Relaxed surfaces of Zr2Co6B (Fm-3m)

Miller indices refer to the conventional cell with roughly a = 7.6 Å. A slab's termination, or an adsorbate's site, needn't be the most stable one. Unless it was free, the lattice is the bulk crystal's, which may come from another functional.

A (111) slab (3 B, 18 Co and 6 Zr atoms, net moment 12.6 μB), relaxed in r2SCAN:
27
Lattice="5.3187 0 0 -2.6594 4.6061 0 0 0 25.9495" pbc="T T F"
Zr 0 0 7.539
Co 2.659 0.045 7.499
Co 1.369 2.28 7.499
Co 3.95 2.28 7.499
B 0 3.071 8.637
Zr 2.659 1.535 9.669
Co 0 1.451 9.76
Co -1.403 3.881 9.76
Co 1.403 3.881 9.76
Co 1.275 0.736 11.84
Co 4.044 0.736 11.84
Co 2.659 3.134 11.84
Zr 0 3.071 11.893
B 2.659 1.535 12.975
Zr 0 0 14.056
Co -1.275 2.335 14.109
Co 1.275 2.335 14.109
Co 0 4.542 14.109
Co 0 1.62 16.19
Co -1.257 3.796 16.19
Co 1.257 3.796 16.19
Zr 2.659 1.535 16.28
B 0 0 17.312
Zr 0 3.071 18.411
Co 1.369 0.79 18.451
Co 3.95 0.79 18.451
Co 2.659 3.025 18.451

A (100) slab (3 B, 18 Co and 6 Zr atoms, net moment 13.6 μB), relaxed in r2SCAN with the first 9 atoms held:
27
Lattice="5.3187 0 0 0 5.3187 0 0 0 24.4826" pbc="T T F"
Zr 2.659 0 11.341
Zr 0 2.659 11.341
Co 2.659 2.659 11.261
Co 0 0 11.422
Co 1.273 1.273 13.222
Co 4.046 1.273 13.222
B 2.659 2.659 13.222
Co 1.273 4.046 13.222
Co 4.046 4.046 13.222
Zr 2.659 0 7.484
Zr 0 2.659 7.484
Co 0 0 7.623
Co 2.659 2.659 7.848
Co 1.381 1.381 9.423
Co 3.938 1.381 9.423
Co 1.381 3.938 9.423
Co 3.938 3.938 9.423
B 0 0 9.51
Co 0 0 15.014
Zr 2.659 0 15.13
Zr 0 2.659 15.13
Co 2.659 2.659 15.173
B 0 0 17.008
Co 1.436 1.436 17.037
Co 3.883 1.436 17.037
Co 1.436 3.883 17.037
Co 3.883 3.883 17.037

A (110) slab (4 B, 24 Co and 8 Zr atoms, net moment 19.1 μB), relaxed in r2SCAN:
36
Lattice="5.3187 0 0 0 7.5218 0 0 0 25.5238" pbc="T T F"
Co 1.523 0 7.625
Co 3.796 0 7.625
Zr 0 1.948 8.748
B 2.659 3.761 8.692
Zr 0 5.574 8.748
Co 2.659 1.773 8.806
Co 2.659 5.749 8.806
Co 1.336 0 10.05
Co 3.983 0 10.05
Co 1.283 3.761 10.12
Co 4.036 3.761 10.12
Zr 2.659 1.884 11.433
Co 0 1.958 11.392
Co 0 5.564 11.392
Zr 2.659 5.637 11.433
B 0 0 11.503
Co 1.256 3.761 12.671
Co 4.063 3.761 12.671
Co 1.403 0 12.853
Co 3.915 0 12.853
B 2.659 3.761 14.021
Co 2.659 1.803 14.132
Zr 0 1.877 14.091
Zr 0 5.645 14.091
Co 2.659 5.719 14.132
Co 1.377 0 15.404
Co 3.942 0 15.404
Co 1.324 3.761 15.474
Co 3.995 3.761 15.474
Co 0 1.988 16.718
Co 0 5.534 16.718
B 0 0 16.832
Zr 2.659 1.813 16.775
Zr 2.659 5.709 16.775
Co 1.136 3.761 17.898
Co 4.182 3.761 17.898

A (311) slab (5 B, 30 Co and 10 Zr atoms, net moment 19.8 μB), relaxed in r2SCAN:
45
Lattice="5.3187 0 0 -2.6594 8.8201 0 0 0 25.254" pbc="T T F"
Co 1.444 3.579 7.611
Co 3.874 3.579 7.611
Zr 0 8.076 7.583
B 0 4.863 7.885
Co 2.659 7.663 7.995
Zr 0 1.589 8.558
Co 2.659 1.616 8.622
Co -1.33 6.009 8.662
Co 1.33 6.009 8.662
Co 0 3.948 9.774
Zr 2.659 4.006 9.822
Co -1.329 8.409 9.776
Co 1.329 8.409 9.776
B 2.659 0.862 10.43
Co 2.659 6.468 10.84
Co 1.233 2.068 10.933
Co 4.086 2.068 10.933
Zr 0 6.402 10.908
Co -1.268 4.362 12.034
Co 1.268 4.362 12.034
Zr 0 0.008 12.085
Co 0 8.769 12.151
B 2.659 5.613 12.627
Co 0 2.456 13.103
Zr 2.659 2.397 13.169
Co -1.268 6.864 13.22
Co 1.268 6.864 13.22
Co 1.427 0.338 14.321
Co 3.892 0.338 14.321
Zr 0 4.823 14.346
Co 2.659 4.757 14.414
B 0 1.544 14.824
Zr 2.659 7.22 15.432
Co 1.329 2.816 15.478
Co 3.99 2.816 15.478
Co 0 7.278 15.48
Co 0 0.79 16.632
Co -1.33 5.217 16.592
Co 1.33 5.217 16.592
Zr 2.659 0.816 16.696
Co 2.659 3.563 17.259
B 0 6.362 17.369
Co -1.444 7.647 17.643
Co 1.444 7.647 17.643
Zr 0 3.149 17.671

A (211) slab (7 B, 42 Co and 14 Zr atoms, net moment 31.7 μB), relaxed in r2SCAN:
63
Lattice="5.3187 0 0 0 13.0281 0 0 0 25.8133" pbc="T T F"
Co 1.41 3.295 7.641
Co 3.909 3.295 7.641
B 0 4.557 8.172
Zr 0 1.075 8.284
Co 2.659 1.11 8.259
Zr 0 7.591 8.345
Co 2.659 7.31 8.531
Co 1.233 11.88 9.043
Co 4.086 11.88 9.043
Co 1.4 5.473 9.118
Co 3.919 5.473 9.118
Zr 2.659 9.752 9.718
Co 0 3.216 9.818
Co 0 9.784 9.776
B 2.659 12.982 9.818
Zr 2.659 3.233 9.867
Co 1.259 1.122 10.615
Co 4.059 1.122 10.615
Co 1.355 7.583 10.558
Co 3.964 7.583 10.558
Co 2.659 5.504 11.321
Zr 0 5.425 11.359
B 0 8.716 11.419
Zr 0 11.935 11.363
Co 2.659 11.867 11.439
Co 1.267 3.208 12.11
Co 4.052 3.208 12.11
Co 1.415 9.825 12.151
Co 3.904 9.825 12.151
Co 0 1.133 12.823
Zr 2.659 1.071 12.884
B 2.659 4.343 12.907
Zr 2.659 7.615 12.929
Co 0 7.553 12.99
Co 1.267 5.478 13.703
Co 4.052 5.478 13.703
Co 1.415 11.889 13.662
Co 3.904 11.889 13.662
Zr 0 9.778 14.45
Co 2.659 9.847 14.374
B 0 12.997 14.394
Co 2.659 3.181 14.492
Zr 0 3.26 14.454
Co 1.259 7.563 15.199
Co 4.059 7.563 15.199
Co 1.355 1.103 15.255
Co 3.964 1.103 15.255
Zr 2.659 5.452 15.946
Co 0 5.469 15.995
B 2.659 8.732 15.995
Co 0 11.929 16.037
Zr 2.659 11.961 16.096
Co 1.4 3.212 16.695
Co 3.919 3.212 16.695
Co 1.233 9.834 16.77
Co 4.086 9.834 16.77
Co 2.659 1.375 17.282
Zr 0 1.094 17.468
Zr 0 7.61 17.53
B 0 4.129 17.642
Co 2.659 7.575 17.554
Co 1.41 5.391 18.172
Co 3.909 5.391 18.172
